Relaxed structures from a DFT study of interstitial As at the Σ7 (321)[-111] symmetric tilt grain boundary in diamond-cubic Si

They can include metastable forms and reference structures, such as a clean host or a free molecule. Learned potentials proposed many of the starting structures, and made any amorphous part.

A periodic cell (AsSi252, net moment 1 μB), relaxed in r2SCAN:
253
Lattice="12.5729 -5.8805 0 3.1432 11.7609 0 0 0 30.6674" pbc="T T T"
Si 6.627 -1.758 0.228
Si 3.484 4.122 0.229
Si 12.916 4.134 0.215
Si 5.829 0.267 1.025
Si 2.686 6.146 1.031
Si 12.116 6.152 1.025
Si 3.509 0.445 1.166
Si 12.939 0.448 1.167
Si 9.795 6.327 1.162
Si 12.964 -3.317 1.304
Si 9.817 2.57 1.298
Si 6.677 8.444 1.306
Si 12.155 2.554 1.733
Si 2.726 2.542 1.761
Si 9.012 8.422 1.759
Si 9.742 -1.353 2.106
Si 6.599 4.527 2.109
Si 3.459 10.408 2.104
Si 12.074 -1.364 2.276
Si 8.93 4.52 2.278
Si 5.788 10.398 2.277
Si 12.207 -5.057 2.798
Si 9.06 0.828 2.791
Si 5.92 6.705 2.805
Si 6.738 0.847 3.054
Si 3.596 6.726 3.06
Si 13.025 6.731 3.055
Si 8.996 -2.939 3.684
Si 5.853 2.939 3.687
Si 2.712 8.823 3.679
Si 12.938 2.994 3.838
Si 6.649 -2.908 3.88
Si 3.507 2.973 3.881
Si 3.509 -0.857 4.432
Si 12.939 -0.86 4.431
Si 9.793 5.024 4.435
Si 5.877 -0.798 4.503
Si 2.736 5.082 4.511
Si 12.163 5.087 4.504
Si 9.815 1.257 5.045
Si 0.387 1.248 5.055
Si 6.673 7.131 5.067
Si 2.726 1.232 5.223
Si 12.154 1.252 5.152
Si 9.012 7.113 5.225
Si 9.812 -2.5 5.849
Si 3.531 9.268 5.842
Si 12.173 -2.553 5.863
Si 9.028 3.336 5.866
Si 6.668 3.379 5.853
Si 5.888 9.22 5.865
Si 9.017 -0.403 6.557
Si 5.88 5.472 6.582
Si 15.308 5.477 6.575
Si 6.66 -0.381 6.657
Si 3.521 5.502 6.667
Si 12.949 5.506 6.659
Si 9.017 -4.15 7.338
Si 5.874 1.727 7.34
Si 12.955 1.719 7.288
Si 2.737 7.619 7.325
Si 3.518 1.677 7.394
Si 9.804 7.554 7.397
Si 12.956 -2.122 8.045
Si 9.813 3.765 8.05
Si 6.669 9.654 8.048
Si 5.876 -2.081 8.078
Si 2.737 3.8 8.088
Si 12.167 3.806 8.076
Si 12.168 0.014 8.649
Si 0.375 0.001 8.787
Si 2.735 -0.023 8.824
Si 9.81 0 8.756
Si 9.03 5.848 8.827
Si 6.668 5.872 8.793
Si 12.158 -3.791 9.515
Si 9.798 -3.723 9.51
Si 9.022 2.084 9.485
Si 6.662 2.155 9.51
Si 5.884 7.974 9.484
Si 3.528 8.053 9.497
Si 6.659 -1.639 10.25
Si 9.001 -1.643 10.28
Si 3.521 4.245 10.265
Si 5.872 4.229 10.319
Si 12.946 4.248 10.261
Si 2.724 10.122 10.316
Si 12.977 0.475 10.759
Si 3.53 0.404 11.004
Si 5.888 0.495 10.969
Si 9.823 6.256 11.011
Si 2.768 6.391 10.953
Si 12.183 6.378 10.977
Si 2.72 2.514 11.643
Si 12.174 2.495 11.621
Si 6.686 8.396 11.642
Si 9.041 8.379 11.631
Si 12.931 -3.36 11.698
Si 9.798 2.471 11.66
Si 12.063 -1.202 12.059
Si 8.985 4.537 12.431
Si 5.834 10.456 12.416
Si 9.762 -1.237 12.504
Si 3.506 10.564 12.546
Si 6.654 4.633 12.554
Si 3.654 6.922 13.11
Si 9.014 0.88 13.226
Si 6.641 0.957 13.161
Si 5.982 6.793 13.207
Si 12.964 6.826 13.169
Si 12.18 -4.966 13.288
Si 6.803 -2.987 13.738
Si 13.134 2.886 13.724
Si 3.549 2.979 13.763
Si 13.032 -0.569 13.989
Si 9.084 -2.872 14.125
Si 5.864 3.022 14.125
Si 2.841 8.916 14.121
Si 2.76 5.14 14.23
Si 5.853 -0.937 14.252
Si 12.168 4.927 14.255
Si 3.585 -1.645 14.531
Si 9.917 4.172 14.534
Si 9.908 1.845 15.221
Si 6.699 7.809 15.241
Si 12.931 -4.145 15.425
As 11.877 -2.038 15.395
Si 12.238 1.527 15.432
Si 2.677 1.817 15.586
Si 9.011 7.644 15.553
Si 9.795 5.598 16.348
Si 3.488 -0.233 16.351
Si 5.818 -0.446 16.5
Si 2.721 5.395 16.515
Si 12.113 5.366 16.513
Si 5.833 3.31 16.65
Si 8.951 -2.575 16.652
Si 12.986 -0.392 16.675
Si 2.656 9.187 16.656
Si 12.89 3.228 17.043
Si 6.611 -2.544 17.107
Si 3.516 3.323 17.136
Si 9.068 1.334 17.441
Si 5.867 7.236 17.444
Si 12.143 -4.658 17.588
Si 9.813 -4.564 17.635
Si 6.728 1.35 17.605
Si 3.525 7.233 17.633
Si 6.566 5.063 18.148
Si 9.708 -0.842 18.184
Si 3.411 10.849 18.247
Si 2.602 -0.837 18.399
Si 8.894 5.039 18.394
Si 12.007 -0.841 18.662
Si 9.777 2.939 19.023
Si 6.622 8.826 19.028
Si 12.909 -2.98 19.088
Si 2.686 2.911 19.246
Si 12.126 2.896 19.202
Si 8.966 8.789 19.225
Si 5.846 0.87 19.773
Si 2.688 6.748 19.816
Si 12.108 6.739 19.799
Si 3.471 0.803 19.858
Si 9.741 6.682 19.86
Si 12.897 0.843 19.993
Si 8.947 -1.24 20.436
Si 5.811 4.644 20.413
Si 15.236 4.598 20.484
Si 6.607 -1.226 20.572
Si 12.894 4.641 20.563
Si 3.471 4.655 20.586
Si 9.74 -3.328 21.228
Si 8.963 2.517 21.198
Si 6.602 2.559 21.214
Si 5.817 8.399 21.207
Si 12.101 -3.389 21.251
Si 3.46 8.412 21.27
Si 9.742 0.428 21.949
Si 6.603 6.305 21.932
Si 0.322 0.403 21.965
Si 2.683 0.397 22.022
Si 8.959 6.279 22.02
Si 12.096 0.414 22.114
Si 5.822 -1.653 22.746
Si 12.895 -1.713 22.718
Si 9.75 4.17 22.691
Si 12.104 4.219 22.743
Si 6.612 10.051 22.697
Si 2.678 4.224 22.758
Si 8.955 -3.742 23.412
Si 3.461 2.102 23.444
Si 5.816 2.141 23.403
Si 2.667 8.004 23.445
Si 9.744 7.985 23.439
Si 12.887 2.119 23.498
Si 5.818 5.916 24.146
Si 8.957 0.039 24.156
Si 6.598 0.056 24.172
Si 3.457 5.922 24.192
Si 12.886 5.932 24.167
Si 15.248 5.905 24.168
Si 9.748 -2.058 24.849
Si 6.606 3.821 24.844
Si 12.106 -2.133 24.881
Si 8.964 3.752 24.861
Si 5.822 9.631 24.866
Si 3.465 9.694 24.865
Si 2.679 1.674 25.624
Si 8.965 7.559 25.619
Si 12.903 -4.204 25.681
Si 9.756 1.684 25.677
Si 12.105 1.683 25.659
Si 6.617 7.561 25.669
Si 3.442 -0.464 26.322
Si 12.87 -0.463 26.333
Si 5.798 -0.357 26.348
Si 9.728 5.419 26.316
Si 12.085 5.523 26.344
Si 2.655 5.514 26.363
Si 6.602 -2.459 26.997
Si 8.972 -2.454 27.019
Si 3.46 3.414 27.004
Si 5.829 3.424 27.017
Si 12.89 3.429 27.012
Si 2.687 9.3 27.032
Si 9.793 -4.535 27.758
Si 6.648 1.345 27.761
Si 3.507 7.22 27.769
Si 12.117 -4.609 27.905
Si 8.971 1.276 27.901
Si 5.832 7.154 27.897
Si 2.649 -0.918 28.499
Si 12.075 -0.916 28.507
Si 8.933 4.967 28.493
Si 9.718 -0.849 28.585
Si 6.576 5.029 28.582
Si 3.436 10.909 28.589
Si 2.525 3.007 29.098
Si 11.954 3.017 29.096
Si 8.813 8.892 29.093
Si 12.816 -2.968 29.473
Si 9.672 2.918 29.466
Si 6.532 8.792 29.469
Si 3.471 0.955 29.592
Si 12.9 0.961 29.592
Si 9.758 6.838 29.587
Si 5.739 1.669 29.867
Si 2.598 7.548 29.873
Si 12.027 7.551 29.864
Si 8.934 -1.907 30.574
Si 5.792 3.973 30.574
Si 2.652 9.853 30.575

A periodic cell (AsSi252, net moment 1 μB), relaxed in r2SCAN:
253
Lattice="12.5729 -5.8805 0 3.1432 11.7609 0 0 0 30.6674" pbc="T T T"
Si 6.591 -1.713 0.282
Si 3.452 4.162 0.287
Si 12.879 4.169 0.28
Si 5.795 0.311 1.082
Si 2.652 6.187 1.077
Si 12.078 6.192 1.075
Si 3.474 0.482 1.218
Si 12.904 0.491 1.215
Si 9.758 6.368 1.214
Si 12.93 -3.264 1.347
Si 9.785 2.607 1.356
Si 6.643 8.479 1.355
Si 2.691 2.577 1.811
Si 12.12 2.587 1.808
Si 8.978 8.463 1.809
Si 9.708 -1.313 2.159
Si 6.566 4.565 2.162
Si 3.424 10.445 2.151
Si 12.039 -1.318 2.328
Si 8.896 4.56 2.329
Si 5.755 10.43 2.325
Si 12.171 -5.011 2.817
Si 9.029 0.864 2.851
Si 5.888 6.742 2.856
Si 6.706 0.883 3.112
Si 3.564 6.76 3.104
Si 12.993 6.767 3.1
Si 8.963 -2.905 3.732
Si 5.821 2.976 3.735
Si 2.678 8.854 3.721
Si 6.618 -2.873 3.928
Si 3.477 2.998 3.928
Si 12.905 3.014 3.926
Si 3.478 -0.837 4.479
Si 12.906 -0.82 4.481
Si 2.704 5.106 4.544
Si 9.764 5.06 4.482
Si 5.846 -0.767 4.558
Si 12.132 5.123 4.551
Si 0.358 1.299 5.054
Si 9.784 1.285 5.109
Si 6.644 7.165 5.117
Si 2.694 1.247 5.259
Si 12.123 1.269 5.263
Si 8.982 7.149 5.274
Si 9.782 -2.469 5.894
Si 12.141 -2.514 5.902
Si 6.639 3.415 5.898
Si 8.996 3.37 5.908
Si 5.858 9.247 5.925
Si 3.499 9.294 5.878
Si 15.283 5.527 6.544
Si 8.99 -0.379 6.619
Si 5.851 5.506 6.63
Si 6.634 -0.354 6.712
Si 3.492 5.511 6.694
Si 12.924 5.538 6.702
Si 2.701 7.621 7.34
Si 8.991 -4.118 7.387
Si 3.495 1.674 7.427
Si 12.918 1.707 7.428
Si 5.844 1.756 7.374
Si 9.779 7.591 7.444
Si 12.926 -2.089 8.085
Si 5.855 -2.048 8.144
Si 2.707 3.789 8.092
Si 9.779 3.798 8.086
Si 12.129 3.831 8.111
Si 6.644 9.674 8.116
Si 0.374 0.069 8.713
Si 9.777 0.019 8.826
Si 12.135 -0.002 8.845
Si 6.64 5.908 8.844
Si 2.731 -0.003 8.901
Si 9.001 5.883 8.865
Si 12.144 -3.762 9.531
Si 8.982 2.114 9.514
Si 6.63 2.184 9.54
Si 3.492 8.043 9.491
Si 9.785 -3.689 9.555
Si 5.849 8 9.56
Si 15.269 4.286 10.119
Si 6.641 -1.604 10.323
Si 3.492 4.206 10.255
Si 5.84 4.253 10.349
Si 12.929 4.276 10.271
Si 8.99 -1.616 10.365
Si 2.712 6.329 10.891
Si 12.927 0.413 11.019
Si 5.894 0.541 11.034
Si 9.808 6.307 11.04
Si 12.166 6.404 11.007
Si 3.533 0.414 11.115
Si 12.131 2.532 11.637
Si 12.908 -3.369 11.717
Si 2.708 2.524 11.704
Si 9.79 2.541 11.66
Si 6.628 8.411 11.742
Si 8.988 8.408 11.68
Si 3.489 10.588 12.249
Si 8.959 4.599 12.443
Si 12.099 -1.286 12.452
Si 5.826 10.467 12.55
Si 9.769 -1.202 12.601
Si 6.633 4.673 12.579
Si 3.538 6.765 13.018
Si 6.783 1.08 13.175
Si 12.947 6.873 13.192
Si 12.17 -5.024 13.268
Si 9.122 0.963 13.268
Si 5.876 6.778 13.273
Si 2.743 8.855 13.616
Si 13.037 2.948 13.726
Si 6.681 -2.904 13.799
Si 3.642 2.945 13.809
Si 9 -2.832 14.166
Si 5.932 3.068 14.174
Si 5.978 -0.744 14.262
Si 2.698 5.014 14.283
Si 12.136 5.005 14.294
Si 13.012 -1.612 14.567
Si 9.863 4.299 14.56
Si 5.754 9.989 14.909
Si 3.427 10.307 15.243
Si 12.943 -3.947 15.255
Si 9.857 2.004 15.295
Si 6.518 7.788 15.349
Si 2.678 1.81 15.605
Si 12.182 1.853 15.605
Si 8.859 7.758 15.613
Si 3.461 -0.241 16.399
Si 12.893 -0.203 16.398
Si 9.721 5.717 16.378
Si 5.768 -0.393 16.5
Si 2.634 5.533 16.53
Si 12.066 5.539 16.531
Si 8.904 -2.495 16.685
Si 5.759 3.4 16.693
Si 6.567 -2.469 17.138
Si 3.419 3.42 17.133
Si 12.789 3.438 17.219
As 2.631 9.326 17.228
Si 12.135 -4.483 17.498
Si 8.972 1.429 17.479
Si 6.623 1.425 17.642
Si 5.831 7.258 17.576
Si 9.803 -4.44 17.677
Si 3.518 7.2 17.848
Si 9.656 -0.746 18.189
Si 6.518 5.094 18.248
Si 11.986 -0.765 18.444
Si 8.852 5.123 18.438
Si 2.606 -0.743 18.499
Si 3.409 11.13 18.556
Si 12.868 -2.865 19.076
Si 9.699 3.017 19.087
Si 6.585 8.898 19.11
Si 2.646 2.996 19.27
Si 12.042 2.984 19.332
Si 8.934 8.876 19.271
Si 5.802 0.949 19.836
Si 12.079 6.828 19.841
Si 3.437 0.904 19.945
Si 12.827 0.867 19.93
Si 9.708 6.766 19.902
Si 2.623 6.777 19.963
Si 8.913 -1.161 20.461
Si 5.768 4.696 20.504
Si 6.573 -1.147 20.622
Si 3.428 4.689 20.68
Si 12.843 4.742 20.662
Si 15.189 4.75 20.698
Si 12.062 -3.285 21.263
Si 9.701 -3.244 21.276
Si 6.558 2.618 21.296
Si 8.911 2.59 21.266
Si 3.418 8.502 21.344
Si 5.777 8.465 21.28
Si 9.698 0.495 21.989
Si 6.565 6.37 21.999
Si 0.283 0.548 22.113
Si 2.643 0.48 22.103
Si 12.053 0.469 22.091
Si 8.925 6.354 22.066
Si 5.784 -1.584 22.797
Si 12.851 -1.639 22.759
Si 9.705 4.245 22.753
Si 2.633 4.269 22.841
Si 12.056 4.301 22.825
Si 6.571 10.125 22.759
Si 8.916 -3.668 23.462
Si 3.424 2.161 23.538
Si 5.774 2.198 23.48
Si 12.844 2.176 23.505
Si 2.626 8.077 23.509
Si 9.706 8.055 23.492
Si 6.559 0.113 24.234
Si 8.918 0.101 24.202
Si 3.418 5.988 24.249
Si 5.779 5.977 24.209
Si 12.843 6.011 24.243
Si 15.204 6.005 24.284
Si 12.065 -2.065 24.928
Si 9.708 -1.992 24.905
Si 8.922 3.817 24.921
Si 6.567 3.883 24.91
Si 5.783 9.696 24.926
Si 3.425 9.772 24.926
Si 2.64 1.729 25.708
Si 9.718 1.745 25.724
Si 12.067 1.741 25.681
Si 6.578 7.623 25.727
Si 8.927 7.619 25.672
Si 12.864 -4.119 25.779
Si 3.403 -0.411 26.391
Si 12.831 -0.398 26.378
Si 5.76 -0.304 26.408
Si 9.686 5.48 26.377
Si 2.617 5.573 26.418
Si 12.041 5.586 26.412
Si 6.565 -2.405 27.054
Si 8.934 -2.398 27.074
Si 3.426 3.475 27.069
Si 5.793 3.479 27.079
Si 12.85 3.483 27.054
Si 2.647 9.362 27.088
Si 9.753 -4.476 27.82
Si 6.613 1.398 27.817
Si 3.47 7.279 27.819
Si 12.076 -4.545 27.985
Si 8.937 1.329 27.951
Si 5.795 7.206 27.952
Si 2.608 -0.872 28.562
Si 12.039 -0.861 28.553
Si 9.681 -0.796 28.639
Si 8.895 5.016 28.552
Si 6.539 5.082 28.643
Si 3.395 10.965 28.65
Si 11.919 3.063 29.147
Si 8.774 8.941 29.147
Si 2.491 3.056 29.156
Si 12.782 -2.905 29.535
Si 9.637 2.965 29.522
Si 6.493 8.838 29.526
Si 3.436 1.001 29.646
Si 12.865 1.01 29.642
Si 9.719 6.888 29.642
Si 5.705 1.715 29.923
Si 2.563 7.594 29.923
Si 11.986 7.601 29.922
Si 8.898 -1.858 30.628
Si 5.758 4.018 30.63
Si 15.186 4.015 30.628

A periodic cell (AsSi252, net moment 1 μB), relaxed in r2SCAN:
253
Lattice="12.5729 -5.8805 0 3.1432 11.7609 0 0 0 30.6674" pbc="T T T"
Si 8.584 -0.38 0.248
Si 14.872 5.492 0.249
Si 5.444 5.495 0.251
Si 6.276 -0.236 0.571
Si 3.138 5.639 0.577
Si 12.565 5.646 0.569
Si 5.48 1.788 1.37
Si 2.337 7.664 1.365
Si 11.764 7.67 1.363
Si 3.16 1.959 1.507
Si 12.589 1.968 1.503
Si 9.444 7.845 1.503
Si 12.616 -1.786 1.635
Si 9.47 4.084 1.644
Si 6.329 9.957 1.644
Si 5.52 -1.82 2.098
Si 2.377 4.055 2.1
Si 11.805 4.064 2.097
Si 12.539 -5.719 2.44
Si 9.393 0.165 2.447
Si 6.252 6.042 2.45
Si 2.297 0.146 2.614
Si 11.724 0.16 2.615
Si 8.582 6.037 2.617
Si 11.857 -3.533 3.105
Si 8.715 2.342 3.139
Si 5.574 8.219 3.143
Si 9.535 -3.517 3.389
Si 6.392 2.359 3.4
Si 3.249 8.237 3.392
Si 8.648 -1.427 4.019
Si 5.507 4.453 4.024
Si 14.936 4.45 4.009
Si 6.303 -1.396 4.216
Si 3.163 4.476 4.217
Si 12.59 4.49 4.215
Si 3.163 0.641 4.768
Si 5.532 0.71 4.846
Si 12.591 0.658 4.767
Si 9.449 6.537 4.771
Si 2.389 6.583 4.832
Si 11.818 6.6 4.838
Si 12.617 -3.103 5.341
Si 9.469 2.761 5.397
Si 6.329 8.641 5.404
Si 2.379 2.725 5.548
Si 11.808 2.746 5.552
Si 8.667 8.626 5.561
Si 2.399 -1.037 6.212
Si 9.466 -0.991 6.181
Si 11.825 -1.036 6.188
Si 8.681 4.846 6.196
Si 6.325 4.891 6.186
Si 3.183 10.77 6.166
Si 11.824 -4.756 6.828
Si 8.675 1.099 6.908
Si 5.535 6.982 6.917
Si 6.319 1.123 7.001
Si 3.177 6.988 6.982
Si 12.609 7.016 6.989
Si 14.958 3.218 7.629
Si 6.319 -2.694 7.731
Si 8.674 -2.641 7.673
Si 3.181 3.153 7.717
Si 5.532 3.233 7.664
Si 12.603 3.184 7.718
Si 3.185 -0.611 8.402
Si 5.539 -0.572 8.432
Si 12.611 -0.608 8.37
Si 2.392 5.268 8.382
Si 9.464 5.273 8.375
Si 11.814 5.309 8.399
Si 12.632 -4.331 8.993
Si 9.462 1.495 9.116
Si 11.82 1.476 9.137
Si 6.323 7.381 9.13
Si 2.415 1.473 9.186
Si 8.683 7.358 9.152
Si 11.824 -2.282 9.809
Si 9.465 -2.212 9.84
Si 8.671 3.591 9.808
Si 6.318 3.658 9.83
Si 3.178 9.52 9.78
Si 5.534 9.474 9.845
Si 14.956 5.767 10.4
Si 3.179 5.683 10.546
Si 6.322 -0.13 10.611
Si 5.527 5.727 10.639
Si 12.614 5.754 10.56
Si 8.671 -0.141 10.652
Si 2.397 7.808 11.184
Si 8.701 -3.88 11.291
Si 12.613 1.89 11.313
Si 5.577 2.016 11.322
Si 9.487 7.779 11.326
Si 3.216 1.891 11.399
Si 11.825 4.011 11.933
Si 5.528 -1.88 11.969
Si 12.592 -1.877 11.988
Si 2.393 4.001 11.996
Si 9.478 4.016 11.957
Si 6.311 9.879 12.028
Si 12.602 -5.554 12.528
Si 11.777 0.194 12.748
Si 8.646 6.074 12.737
Si 2.368 0.177 12.829
Si 9.447 0.273 12.888
Si 6.319 6.141 12.87
Si 3.223 8.225 13.317
Si 11.843 -3.511 13.521
Si 9.476 -3.405 13.474
Si 6.459 2.552 13.465
Si 8.8 2.437 13.56
Si 5.564 8.245 13.564
Si 14.994 4.454 13.855
Si 12.713 4.424 14.035
Si 6.363 -1.432 14.089
Si 3.326 4.418 14.101
Si 8.681 -1.352 14.459
Si 5.614 4.54 14.469
Si 5.653 0.726 14.552
Si 2.373 6.481 14.589
Si 11.82 6.489 14.589
Si 12.681 -0.145 14.866
Si 9.55 5.772 14.855
Si 2.364 -0.32 15.189
Si 12.622 -2.473 15.549
Si 9.54 3.474 15.585
As 3.162 11.652 15.604
Si 6.216 9.231 15.65
Si 2.359 3.281 15.894
Si 11.86 3.327 15.913
Si 8.554 9.225 15.904
Si 3.135 1.235 16.708
Si 12.582 1.269 16.695
Si 9.412 7.188 16.675
Si 5.445 1.078 16.791
Si 2.324 7.003 16.837
Si 11.75 7.003 16.833
Si 8.587 -1.02 16.981
Si 5.441 4.871 16.989
Si 6.249 -0.996 17.431
Si 3.099 4.887 17.427
Si 12.527 4.915 17.498
Si 14.885 4.904 17.574
Si 11.821 -2.994 17.81
Si 8.656 2.904 17.772
Si 6.305 2.895 17.933
Si 5.51 8.72 17.878
Si 9.486 -2.966 17.968
Si 3.194 8.708 18.117
Si 9.343 0.73 18.482
Si 6.21 6.564 18.542
Si 11.673 0.718 18.743
Si 8.54 6.591 18.732
Si 12.51 -5.058 18.827
Si 2.277 0.733 18.808
Si 3.126 -1.389 19.398
Si 12.555 -1.378 19.374
Si 9.392 4.489 19.381
Si 5.473 -1.411 19.564
Si 2.334 4.469 19.567
Si 11.733 4.466 19.602
Si 8.622 -3.457 20.133
Si 5.49 2.425 20.131
Si 3.128 2.378 20.239
Si 12.52 2.355 20.22
Si 9.394 8.24 20.192
Si 2.317 8.251 20.239
Si 8.599 0.315 20.754
Si 5.453 6.17 20.797
Si 6.26 0.328 20.912
Si 12.53 6.216 20.948
Si 3.113 6.168 20.971
Si 14.877 6.237 20.983
Si 9.387 -1.767 21.567
Si 11.748 -1.808 21.558
Si 6.247 4.095 21.588
Si 8.599 4.067 21.558
Si 5.46 9.941 21.569
Si 3.1 9.982 21.625
Si 9.386 1.972 22.28
Si 6.25 7.848 22.289
Si 12.541 -3.856 22.407
Si 11.742 1.949 22.378
Si 2.328 1.956 22.395
Si 8.609 7.83 22.357
Si 3.113 -0.161 23.048
Si 12.537 -0.159 23.049
Si 9.393 5.723 23.043
Si 5.469 -0.108 23.087
Si 2.32 5.746 23.131
Si 11.743 5.779 23.112
Si 6.249 -2.23 23.782
Si 8.602 -2.192 23.753
Si 3.109 3.638 23.829
Si 5.46 3.675 23.77
Si 12.531 3.655 23.794
Si 14.886 3.676 23.793
Si 9.386 -4.273 24.532
Si 6.246 1.59 24.524
Si 8.605 1.578 24.492
Si 3.103 7.468 24.537
Si 5.465 7.454 24.499
Si 11.747 -4.277 24.577
Si 2.325 -0.589 25.216
Si 11.751 -0.587 25.218
Si 9.394 -0.515 25.195
Si 8.608 5.294 25.21
Si 6.253 5.36 25.199
Si 3.11 11.249 25.214
Si 2.326 3.207 25.999
Si 9.405 3.222 26.013
Si 11.753 3.219 25.97
Si 6.264 9.1 26.016
Si 8.612 9.096 25.962
Si 12.55 -2.64 26.071
Si 3.089 1.066 26.68
Si 12.517 1.08 26.667
Si 5.446 1.173 26.697
Si 9.372 6.957 26.666
Si 2.303 7.051 26.706
Si 11.727 7.063 26.7
Si 6.251 -0.928 27.343
Si 12.537 4.961 27.343
Si 8.62 -0.921 27.364
Si 3.112 4.954 27.358
Si 5.479 4.956 27.368
Si 14.906 4.959 27.377
Si 9.439 -2.999 28.109
Si 6.299 2.875 28.105
Si 3.156 8.756 28.108
Si 8.623 2.807 28.239
Si 5.48 8.683 28.241
Si 11.762 -3.068 28.276
Si 11.724 0.617 28.842
Si 8.581 6.494 28.841
Si 12.511 -5.199 28.939
Si 2.294 0.605 28.851
Si 9.367 0.682 28.928
Si 6.225 6.559 28.932
Si 5.316 -1.343 29.436
Si 2.177 4.534 29.445
Si 11.605 4.541 29.436
Si 12.468 -1.427 29.824
Si 9.323 4.442 29.81
Si 6.179 10.315 29.815
Si 3.122 2.478 29.935
Si 12.551 2.488 29.93
Si 9.404 8.365 29.931
Si 8.528 -2.682 30.211
Si 5.391 3.192 30.212
Si 14.822 3.191 30.212
